Relaxed structures: Fd-3m Bi2Sn2O7(110) on P-4m2 Si3Ge(112) [diamond structure (110)]

1 cell of Bi2Sn2O7(110) on 2 of Si3Ge(112), with [1-10] along [11-1]; the film is strained by +3.4% and +3.1% in the plane and −1.2% along its normal. The learned potential PET-MAD placed the film on the substrate, for up to three pairs of terminations. DFT then relaxed up to 6 Å on each side of the interface, with the rest of the substrate held and the rest of the film rigid, and the same atoms of each slab alone.

The interface (20 Bi, 24 Ge, 8 H, 70 O, 72 Si and 20 Sn atoms), relaxed in r2SCAN+rVV10:
214
Lattice="0 7.7543 0 -10.9406 0 0 0 0 57.6" pbc="T T F"
H -7.316 5.804 7.144
H -1.846 5.804 7.144
H -7.36 1.839 7.174
H -1.89 1.839 7.174
H -10.412 3.796 7.16
H -4.942 3.796 7.16
H -10.456 7.722 7.186
H -4.986 7.722 7.186
Si -8.218 1.865 8.401
Si -2.747 1.865 8.401
Si -9.533 3.798 8.367
Si -4.063 3.798 8.367
Ge -8.224 5.775 8.384
Ge -2.754 5.775 8.384
Si -9.588 7.719 8.403
Si -4.117 7.719 8.403
Si -6.826 1.853 10.288
Si -1.355 1.853 10.288
Ge -10.935 3.818 10.296
Ge -5.465 3.818 10.296
Si -6.844 5.774 10.323
Si -1.374 5.774 10.323
Si -5.474 7.686 10.315
Si -0.004 7.686 10.315
Ge -8.206 1.874 12.239
Ge -2.736 1.874 12.239
Si -8.204 5.747 12.244
Si -2.733 5.747 12.244
Si -9.567 7.663 12.22
Si -4.096 7.663 12.22
Si -9.575 3.836 12.262
Si -4.104 3.836 12.262
Si -6.838 1.885 14.195
Si -1.368 1.885 14.195
Si -5.47 3.805 14.176
Si 0 3.805 14.176
Si -6.838 5.724 14.157
Si -1.368 5.724 14.157
Ge -5.47 7.682 14.176
Ge 0 7.682 14.176
Si -8.205 1.875 16.115
Si -2.735 1.875 16.115
Si -9.573 3.794 16.095
Si -4.103 3.794 16.095
Ge -8.205 5.752 16.115
Ge -2.735 5.752 16.115
Si -9.573 7.71 16.134
Si -4.103 7.71 16.134
Si -6.838 1.865 18.034
Si -1.368 1.865 18.034
Ge -5.47 3.823 18.053
Ge 0 3.823 18.053
Si -6.838 5.781 18.072
Si -1.368 5.781 18.072
Si -5.47 7.7 18.053
Si 0 7.7 18.053
Ge -8.205 1.893 19.992
Ge -2.735 1.893 19.992
Si -9.573 3.851 20.011
Si -4.103 3.851 20.011
Si -8.205 5.77 19.992
Si -2.735 5.77 19.992
Si -9.573 7.69 19.972
Si -4.103 7.69 19.972
Si -6.838 1.922 21.95
Si -1.368 1.922 21.95
Si -5.47 3.841 21.93
Si 0 3.841 21.93
Si -6.838 5.76 21.911
Si -1.368 5.76 21.911
Ge -5.47 7.718 21.93
Ge 0 7.718 21.93
Si -9.573 3.831 23.85
Si -4.103 3.831 23.85
Si -8.205 1.911 23.869
Si -2.735 1.911 23.869
Ge -8.205 5.789 23.869
Ge -2.735 5.789 23.869
Si -9.573 7.746 23.888
Si -4.103 7.746 23.888
Si -6.827 1.899 25.785
Ge -5.417 3.843 25.845
Ge -0.043 3.843 25.77
Si -6.818 5.795 25.81
Si -5.473 7.728 25.798
Si -0.032 7.733 25.773
Si -1.422 1.88 25.857
Si -1.409 5.823 25.896
Ge -8.18 1.9 27.748
Si -9.602 3.863 27.695
Si -8.21 5.785 27.698
Si -9.584 7.705 27.677
Si -4.162 7.705 27.78
Ge -2.74 1.897 27.915
Si -4.109 3.889 27.863
Si -2.73 5.809 27.907
Ge -0.411 7.725 29.275
Si -0.098 3.863 29.526
Ge -5.861 7.746 29.48
Si -6.745 2.212 29.724
Si -6.853 5.557 29.654
Si -5.173 3.933 29.932
Si -1.489 5.74 30.037
Si -1.43 1.965 30.068
O -7.825 2.318 30.946
O -7.931 5.446 30.88
Sn -9.271 3.851 31.415
Bi -9.538 7.677 31.649
O -10.193 2.088 32.134
O -10.237 5.562 32.169
Sn -1.034 1.933 33.08
Sn -1.104 5.754 33.099
O -4.865 7.493 33.054
O -0.358 7.71 33.114
O -8.35 3.792 33.229
O -1.856 3.843 33.163
O -8.138 7.66 33.171
Bi -6.302 5.937 33.298
Bi -6.71 2.155 33.449
O -5.374 3.869 33.45
O -2.699 1.544 34.264
O -2.559 6.162 34.493
Bi -3.54 3.639 34.691
O -10.871 2.381 34.77
O -10.722 5.443 34.759
Sn -3.944 7.711 34.845
Sn -9.388 3.812 34.996
Bi -9.422 7.248 35.1
O -5.271 1.53 35.327
O -7.868 2.403 35.346
O -5.416 6.24 35.319
O -8.116 5.441 35.486
O -2.402 3.752 36.82
O -3.135 7.584 36.767
Sn -6.603 1.923 36.885
O -10.145 3.682 36.882
Sn -6.591 5.766 36.914
O -10.789 7.59 36.88
Bi -0.852 2.137 36.957
O -5.789 3.863 37.033
Bi -1.46 5.997 36.951
O -7.452 7.729 36.962
O -5.138 1.619 38.307
O -8.071 5.486 38.34
O -7.95 2.319 38.372
O -5.281 6.23 38.424
Bi -4.059 3.595 38.578
Bi -9.11 7.524 38.583
Sn -9.349 3.863 38.736
Sn -3.866 7.752 38.731
O -10.79 2.362 39.031
O -2.421 6.261 39.013
O -2.551 1.575 39.118
O -10.682 5.425 39.084
O -5.312 3.828 40.486
O -7.929 7.689 40.499
Sn -1.128 1.915 40.584
O -8.474 3.738 40.584
Sn -1.138 5.801 40.558
Bi -6.331 5.977 40.617
O -4.728 7.603 40.577
Bi -6.862 2.102 40.664
O -1.949 3.87 40.684
O -0.316 7.74 40.718
O -2.6 1.609 42.045
O -10.608 5.496 42.011
O -10.751 2.353 42.129
O -2.48 6.196 42.077
Bi -3.64 3.647 42.288
Bi -9.529 7.472 42.283
Sn -9.336 3.874 42.436
Sn -3.878 7.74 42.441
O -7.891 2.384 42.718
O -5.32 6.239 42.736
O -5.212 1.548 42.789
O -8.021 5.452 42.823
O -2.459 3.812 44.204
O -10.782 7.705 44.191
Sn -6.609 1.923 44.263
Bi -0.86 2.099 44.322
O -10.198 3.726 44.282
Sn -6.598 5.792 44.289
O -3.003 7.615 44.289
O -5.786 3.863 44.423
Bi -1.392 5.979 44.369
O -7.419 7.747 44.389
O -5.1 1.566 45.728
O -8.039 5.514 45.749
O -7.946 2.325 45.793
O -5.332 6.245 45.855
Bi -9.127 7.506 45.995
Sn -9.3 3.873 46.071
Bi -4.03 3.485 46.173
Sn -3.856 7.74 46.245
O -10.724 2.337 46.396
O -10.6 5.516 46.398
O -2.404 6.262 46.401
O -2.608 1.585 46.717
O -5.524 3.884 47.811
Sn -1.083 5.747 47.824
O -8.518 3.833 47.909
O -1.924 3.908 47.854
Bi -6.19 6.004 47.89
Sn -1.024 2.043 47.962
O -4.599 7.386 48.093
O -8.372 7.582 48.125
Bi -7.01 2.246 48.197
O -0.605 0.001 48.268
O -10.819 5.452 49.398
O -10.794 2.456 49.534
Sn -9.387 3.884 49.751
Bi -9.618 7.274 49.829
O -7.935 2.528 50.092
O -8.483 5.535 50.416

The strained slab of Fd-3m Bi2Sn2O7(110) alone (20 Bi, 70 O and 20 Sn atoms), relaxed in r2SCAN+rVV10:
110
Lattice="0 7.7543 0 -10.9406 0 0 0 0 33.6" pbc="T T F"
O -8.625 5.403 6.879
O -7.984 2.443 7.382
Bi -9.69 7.128 7.511
Sn -9.429 3.788 7.694
O -10.857 2.393 7.905
O -10.912 5.378 8.057
O -8.502 7.334 9.224
Bi -6.982 2.267 9.255
O -5.553 3.87 9.438
O -4.605 7.287 9.35
O -0.49 7.697 9.357
Sn -0.94 1.956 9.541
O -8.568 3.821 9.538
Bi -6.218 5.938 9.577
O -1.873 3.824 9.677
Sn -1.102 5.714 9.669
O -2.649 1.514 10.592
O -10.544 5.477 11.002
O -2.458 6.185 11.032
O -10.663 2.286 11.085
Bi -3.725 3.415 11.093
Sn -3.894 7.679 11.195
Bi -9.312 7.326 11.253
Sn -9.274 3.816 11.418
O -7.823 2.396 11.634
O -5.386 6.231 11.621
O -5.08 1.544 11.718
O -8.038 5.475 11.78
O -2.562 3.569 12.998
Sn -6.563 1.931 13.149
O -10.862 7.599 13.148
O -3.058 7.604 13.117
O -10.179 3.734 13.208
Sn -6.56 5.785 13.224
Bi -0.852 2.078 13.304
O -5.751 3.876 13.323
Bi -1.417 6.019 13.272
O -7.392 7.747 13.29
O -5.11 1.628 14.612
O -8.043 5.496 14.646
O -7.923 2.329 14.677
O -5.253 6.24 14.729
Bi -4.032 3.604 14.883
Bi -9.083 7.533 14.888
Sn -3.838 0.007 15.036
Sn -9.321 3.872 15.042
O -10.763 2.371 15.336
O -2.394 6.271 15.318
O -2.524 1.584 15.423
O -10.655 5.435 15.39
O -5.285 3.838 16.791
O -7.902 7.699 16.804
Sn -1.1 1.924 16.889
O -8.446 3.747 16.889
Sn -1.111 5.81 16.863
Bi -6.303 5.986 16.922
O -4.7 7.613 16.882
Bi -6.835 2.111 16.969
O -1.921 3.88 16.989
O -0.288 7.75 17.023
O -10.58 5.505 18.317
O -2.573 1.619 18.351
O -10.724 2.363 18.434
O -2.452 6.206 18.382
Bi -3.612 3.656 18.593
Bi -9.502 7.481 18.588
Sn -9.309 3.884 18.741
Sn -3.851 7.749 18.747
O -7.864 2.393 19.023
O -5.292 6.248 19.041
O -5.184 1.557 19.095
O -7.994 5.461 19.128
O -2.432 3.821 20.509
O -10.755 7.715 20.496
Sn -6.581 1.933 20.568
Bi -0.833 2.109 20.627
O -10.171 3.736 20.587
Sn -6.571 5.802 20.594
O -2.976 7.624 20.594
O -7.392 0.003 20.694
O -5.759 3.873 20.728
Bi -1.364 5.988 20.674
O -5.073 1.576 22.033
O -7.919 2.334 22.098
O -8.011 5.524 22.054
O -5.304 6.255 22.16
Bi -9.099 7.515 22.3
Sn -9.273 3.883 22.376
Bi -4.002 3.494 22.478
Sn -3.828 7.75 22.55
O -10.696 2.346 22.701
O -10.572 5.526 22.703
O -2.377 6.271 22.706
O -2.58 1.594 23.023
O -5.496 3.894 24.116
Sn -1.056 5.756 24.129
O -8.491 3.843 24.214
O -1.896 3.917 24.159
Bi -6.162 6.014 24.195
Sn -0.996 2.053 24.267
O -4.572 7.396 24.398
O -8.345 7.592 24.43
Bi -6.982 2.255 24.502
O -0.577 0.01 24.573
O -10.791 5.461 25.703
O -10.766 2.466 25.839
Sn -9.359 3.893 26.056
Bi -9.591 7.283 26.134
O -7.907 2.537 26.397
O -8.456 5.544 26.721
